Relaxed surfaces of Nb7Ir22Zn7 (C2/m)

Miller indices refer to the conventional cell with roughly a = 9.5 Å, b = 5.5 Å, c = 40.4 Å, beta = 85.5°. A slab's termination, or an adsorbate's site, needn't be the most stable one. Unless it was free, the lattice is the bulk crystal's, which may come from another functional.

A (001) slab (44 Ir, 14 Nb and 14 Zn atoms), relaxed in r2SCAN:
72
Lattice="5.509 0 0 -2.7545 4.7691 0 0 0 52.868" pbc="T T F"
Zn 2.755 0.172 7.161
Zn 0 0.101 7.441
Zn -1.456 2.591 7.425
Zn 1.456 2.591 7.425
Ir 0 1.777 9.437
Zn -1.303 4.186 9.648
Zn 1.303 4.186 9.648
Zn 2.755 1.805 9.691
Ir 2.755 0.299 11.832
Ir -1.358 2.672 11.802
Ir 1.358 2.672 11.802
Nb 0 0.346 11.871
Nb 0 3.474 13.97
Ir 2.755 3.475 14.045
Ir 1.376 1.087 14.054
Ir 4.133 1.087 14.054
Ir 0 1.89 16.3
Nb 2.755 1.9 16.324
Ir -1.376 4.277 16.296
Ir 1.376 4.277 16.296
Nb 0 0.299 18.529
Ir 2.755 0.3 18.551
Ir -1.376 2.686 18.551
Ir 1.376 2.686 18.551
Ir 1.377 1.095 20.803
Ir 4.132 1.095 20.803
Nb 0 3.481 20.809
Ir 2.755 3.48 20.804
Nb 2.755 1.889 23.048
Ir 0 1.888 23.055
Ir -1.377 4.274 23.056
Ir 1.377 4.274 23.056
Nb 0 0.299 25.311
Ir 2.755 0.298 25.308
Ir -1.377 2.683 25.308
Ir 1.377 2.683 25.308
Ir 1.377 1.093 27.56
Ir 4.132 1.093 27.56
Nb 0 3.477 27.557
Ir 2.755 3.477 27.56
Ir 0 1.887 29.813
Nb 2.755 1.887 29.819
Ir -1.377 4.271 29.812
Ir 1.377 4.271 29.812
Nb 0 0.295 32.059
Ir 2.755 0.296 32.064
Ir -1.377 2.681 32.065
Ir 1.377 2.681 32.065
Ir 1.376 1.09 34.317
Ir 4.133 1.09 34.317
Nb 0 3.477 34.339
Ir 2.755 3.476 34.317
Nb 2.755 1.876 36.544
Ir 0 1.886 36.568
Ir -1.379 4.268 36.572
Ir 1.379 4.268 36.572
Ir 2.755 0.301 38.823
Ir -1.376 2.688 38.814
Ir 1.376 2.688 38.814
Nb 0 0.301 38.898
Nb 0 3.43 40.997
Ir 2.755 3.477 41.036
Ir 1.358 1.104 41.066
Ir 4.151 1.104 41.066
Zn 2.755 1.971 43.177
Zn -1.451 4.359 43.22
Zn 1.451 4.359 43.22
Ir 0 1.999 43.431
Zn 1.456 1.185 45.443
Zn 4.053 1.185 45.443
Zn 0 3.674 45.427
Zn 2.755 3.604 45.707

A (001) slab with H added as an adsorbate (1 H, 44 Ir, 14 Nb and 14 Zn atoms), relaxed in r2SCAN with the first 64 atoms held:
73
Lattice="-2.7545 4.7691 0 -2.7545 -4.7691 0 0 0 52.868" pbc="T T F"
Zn -2.755 0.172 5.911
Zn -2.755 -4.668 6.191
Zn -4.21 -2.178 6.175
Zn -1.299 -2.178 6.175
Ir -2.755 -2.992 8.187
Zn -4.058 -0.583 8.398
Zn -1.451 -0.583 8.398
Zn -2.755 1.805 8.441
Nb -2.755 -4.424 10.621
Ir -4.113 -2.097 10.552
Ir -1.396 -2.097 10.552
Ir -2.755 0.299 10.582
Nb -2.755 -1.295 12.72
Ir -4.133 1.087 12.804
Ir -1.376 1.087 12.804
Ir -2.755 3.475 12.795
Ir -4.13 -0.492 15.046
Ir -1.379 -0.492 15.046
Ir -2.755 -2.879 15.05
Nb -2.755 1.9 15.074
Nb -2.755 -4.47 17.279
Ir -4.13 -2.083 17.301
Ir -1.379 -2.083 17.301
Ir -2.755 0.3 17.301
Nb -2.755 -1.289 19.559
Ir -4.132 1.095 19.553
Ir -1.377 1.095 19.553
Ir -2.755 3.48 19.554
Ir -2.755 -2.881 21.805
Ir -4.132 -0.496 21.806
Ir -1.377 -0.496 21.806
Nb -2.755 1.889 21.798
Nb -2.755 -4.47 24.061
Ir -4.132 -2.086 24.058
Ir -1.377 -2.086 24.058
Ir -2.755 0.298 24.058
Nb -2.755 -1.292 26.307
Ir -4.132 1.093 26.31
Ir -1.377 1.093 26.31
Ir -2.755 3.477 26.31
Ir -2.755 -2.882 28.563
Ir -4.132 -0.498 28.562
Ir -1.377 -0.498 28.562
Nb -2.755 1.887 28.569
Nb -2.755 -4.474 30.809
Ir -4.131 -2.088 30.815
Ir -1.378 -2.088 30.815
Ir -2.755 0.296 30.814
Nb -2.755 -1.292 33.089
Ir -4.133 1.09 33.067
Ir -1.376 1.09 33.067
Ir -2.755 3.476 33.067
Ir -2.755 -2.883 35.318
Ir -4.133 -0.501 35.322
Ir -1.376 -0.501 35.322
Nb -2.755 1.876 35.294
Nb -2.755 -4.468 37.648
Ir -4.13 -2.081 37.564
Ir -1.379 -2.081 37.564
Ir -2.755 0.301 37.573
Nb -2.755 -1.339 39.747
Ir -4.151 1.104 39.816
Ir -1.358 1.104 39.816
Ir -2.755 3.477 39.786
Zn -2.755 1.946 41.917
Zn -4.228 -0.405 42.001
Zn -1.281 -0.405 42.001
Ir -2.755 -2.763 42.147
Zn -2.755 -1.047 44.071
Zn -4.083 1.291 44.284
Zn -1.426 1.291 44.284
Zn -2.755 3.649 44.592
H -2.755 -4.214 45.322

A (001) slab with H added as an adsorbate (1 H, 44 Ir, 14 Nb and 14 Zn atoms), relaxed in r2SCAN with the first 64 atoms held:
73
Lattice="-2.7545 4.7691 0 -2.7545 -4.7691 0 0 0 52.868" pbc="T T F"
Zn -2.755 0.172 5.911
Zn -2.755 -4.668 6.191
Zn -4.21 -2.178 6.175
Zn -1.299 -2.178 6.175
Ir -2.755 -2.992 8.187
Zn -4.058 -0.583 8.398
Zn -1.451 -0.583 8.398
Zn -2.755 1.805 8.441
Nb -2.755 -4.424 10.621
Ir -4.113 -2.097 10.552
Ir -1.396 -2.097 10.552
Ir -2.755 0.299 10.582
Nb -2.755 -1.295 12.72
Ir -4.133 1.087 12.804
Ir -1.376 1.087 12.804
Ir -2.755 3.475 12.795
Ir -4.13 -0.492 15.046
Ir -1.379 -0.492 15.046
Ir -2.755 -2.879 15.05
Nb -2.755 1.9 15.074
Nb -2.755 -4.47 17.279
Ir -4.13 -2.083 17.301
Ir -1.379 -2.083 17.301
Ir -2.755 0.3 17.301
Nb -2.755 -1.289 19.559
Ir -4.132 1.095 19.553
Ir -1.377 1.095 19.553
Ir -2.755 3.48 19.554
Ir -2.755 -2.881 21.805
Ir -4.132 -0.496 21.806
Ir -1.377 -0.496 21.806
Nb -2.755 1.889 21.798
Nb -2.755 -4.47 24.061
Ir -4.132 -2.086 24.058
Ir -1.377 -2.086 24.058
Ir -2.755 0.298 24.058
Nb -2.755 -1.292 26.307
Ir -4.132 1.093 26.31
Ir -1.377 1.093 26.31
Ir -2.755 3.477 26.31
Ir -2.755 -2.882 28.563
Ir -4.132 -0.498 28.562
Ir -1.377 -0.498 28.562
Nb -2.755 1.887 28.569
Nb -2.755 -4.474 30.809
Ir -4.131 -2.088 30.815
Ir -1.378 -2.088 30.815
Ir -2.755 0.296 30.814
Nb -2.755 -1.292 33.089
Ir -4.133 1.09 33.067
Ir -1.376 1.09 33.067
Ir -2.755 3.476 33.067
Ir -2.755 -2.883 35.318
Ir -4.133 -0.501 35.322
Ir -1.376 -0.501 35.322
Nb -2.755 1.876 35.294
Nb -2.755 -4.468 37.648
Ir -4.13 -2.081 37.564
Ir -1.379 -2.081 37.564
Ir -2.755 0.301 37.573
Nb -2.755 -1.339 39.747
Ir -4.151 1.104 39.816
Ir -1.358 1.104 39.816
Ir -2.755 3.477 39.786
Zn -2.718 1.968 41.913
Zn -4.252 -0.392 41.963
Zn -1.327 -0.41 42.021
Ir -2.748 -2.783 42.179
Zn -2.94 -1.094 44.095
Zn -3.992 1.314 44.152
Zn -1.424 1.282 44.306
Zn -2.646 3.628 44.767
H -0.802 0.133 45.46

A (001) slab with H added as an adsorbate (1 H, 44 Ir, 14 Nb and 14 Zn atoms), relaxed in r2SCAN with the first 64 atoms held:
73
Lattice="-2.7545 4.7691 0 -2.7545 -4.7691 0 0 0 52.868" pbc="T T F"
Zn -2.755 0.172 5.911
Zn -2.755 -4.668 6.191
Zn -4.21 -2.178 6.175
Zn -1.299 -2.178 6.175
Ir -2.755 -2.992 8.187
Zn -4.058 -0.583 8.398
Zn -1.451 -0.583 8.398
Zn -2.755 1.805 8.441
Nb -2.755 -4.424 10.621
Ir -4.113 -2.097 10.552
Ir -1.396 -2.097 10.552
Ir -2.755 0.299 10.582
Nb -2.755 -1.295 12.72
Ir -4.133 1.087 12.804
Ir -1.376 1.087 12.804
Ir -2.755 3.475 12.795
Ir -4.13 -0.492 15.046
Ir -1.379 -0.492 15.046
Ir -2.755 -2.879 15.05
Nb -2.755 1.9 15.074
Nb -2.755 -4.47 17.279
Ir -4.13 -2.083 17.301
Ir -1.379 -2.083 17.301
Ir -2.755 0.3 17.301
Nb -2.755 -1.289 19.559
Ir -4.132 1.095 19.553
Ir -1.377 1.095 19.553
Ir -2.755 3.48 19.554
Ir -2.755 -2.881 21.805
Ir -4.132 -0.496 21.806
Ir -1.377 -0.496 21.806
Nb -2.755 1.889 21.798
Nb -2.755 -4.47 24.061
Ir -4.132 -2.086 24.058
Ir -1.377 -2.086 24.058
Ir -2.755 0.298 24.058
Nb -2.755 -1.292 26.307
Ir -4.132 1.093 26.31
Ir -1.377 1.093 26.31
Ir -2.755 3.477 26.31
Ir -2.755 -2.882 28.563
Ir -4.132 -0.498 28.562
Ir -1.377 -0.498 28.562
Nb -2.755 1.887 28.569
Nb -2.755 -4.474 30.809
Ir -4.131 -2.088 30.815
Ir -1.378 -2.088 30.815
Ir -2.755 0.296 30.814
Nb -2.755 -1.292 33.089
Ir -4.133 1.09 33.067
Ir -1.376 1.09 33.067
Ir -2.755 3.476 33.067
Ir -2.755 -2.883 35.318
Ir -4.133 -0.501 35.322
Ir -1.376 -0.501 35.322
Nb -2.755 1.876 35.294
Nb -2.755 -4.468 37.648
Ir -4.13 -2.081 37.564
Ir -1.379 -2.081 37.564
Ir -2.755 0.301 37.573
Nb -2.755 -1.339 39.747
Ir -4.151 1.104 39.816
Ir -1.358 1.104 39.816
Ir -2.755 3.477 39.786
Zn -2.754 1.943 41.934
Zn -4.205 -0.426 41.975
Zn -1.304 -0.426 41.975
Ir -2.754 -2.785 42.19
Zn -2.755 -1.121 44.133
Zn -4.134 1.09 44.209
Zn -1.375 1.09 44.209
Zn -2.755 3.825 44.89
H -2.755 2.068 45.027

A (001) slab (44 Ir, 14 Nb and 14 Zn atoms), relaxed in r2SCAN with the first 64 atoms held:
72
Lattice="-2.7545 4.7691 0 -2.7545 -4.7691 0 0 0 52.868" pbc="T T F"
Zn -2.755 0.172 5.911
Zn -2.755 -4.668 6.191
Zn -4.21 -2.178 6.175
Zn -1.299 -2.178 6.175
Ir -2.755 -2.992 8.187
Zn -4.058 -0.583 8.398
Zn -1.451 -0.583 8.398
Zn -2.755 1.805 8.441
Nb -2.755 -4.424 10.621
Ir -4.113 -2.097 10.552
Ir -1.396 -2.097 10.552
Ir -2.755 0.299 10.582
Nb -2.755 -1.295 12.72
Ir -4.133 1.087 12.804
Ir -1.376 1.087 12.804
Ir -2.755 3.475 12.795
Ir -4.13 -0.492 15.046
Ir -1.379 -0.492 15.046
Ir -2.755 -2.879 15.05
Nb -2.755 1.9 15.074
Nb -2.755 -4.47 17.279
Ir -4.13 -2.083 17.301
Ir -1.379 -2.083 17.301
Ir -2.755 0.3 17.301
Nb -2.755 -1.289 19.559
Ir -4.132 1.095 19.553
Ir -1.377 1.095 19.553
Ir -2.755 3.48 19.554
Ir -2.755 -2.881 21.805
Ir -4.132 -0.496 21.806
Ir -1.377 -0.496 21.806
Nb -2.755 1.889 21.798
Nb -2.755 -4.47 24.061
Ir -4.132 -2.086 24.058
Ir -1.377 -2.086 24.058
Ir -2.755 0.298 24.058
Nb -2.755 -1.292 26.307
Ir -4.132 1.093 26.31
Ir -1.377 1.093 26.31
Ir -2.755 3.477 26.31
Ir -2.755 -2.882 28.563
Ir -4.132 -0.498 28.562
Ir -1.377 -0.498 28.562
Nb -2.755 1.887 28.569
Nb -2.755 -4.474 30.809
Ir -4.131 -2.088 30.815
Ir -1.378 -2.088 30.815
Ir -2.755 0.296 30.814
Nb -2.755 -1.292 33.089
Ir -4.133 1.09 33.067
Ir -1.376 1.09 33.067
Ir -2.755 3.476 33.067
Ir -2.755 -2.883 35.318
Ir -4.133 -0.501 35.322
Ir -1.376 -0.501 35.322
Nb -2.755 1.876 35.294
Nb -2.755 -4.468 37.648
Ir -4.13 -2.081 37.564
Ir -1.379 -2.081 37.564
Ir -2.755 0.301 37.573
Nb -2.755 -1.339 39.747
Ir -4.151 1.104 39.816
Ir -1.358 1.104 39.816
Ir -2.755 3.477 39.786
Zn -2.754 1.977 41.924
Zn -4.212 -0.403 41.965
Zn -1.298 -0.403 41.965
Ir -2.754 -2.765 42.192
Zn -2.755 -1.083 44.168
Zn -4.061 1.185 44.196
Zn -1.448 1.184 44.195
Zn -2.755 3.593 44.51
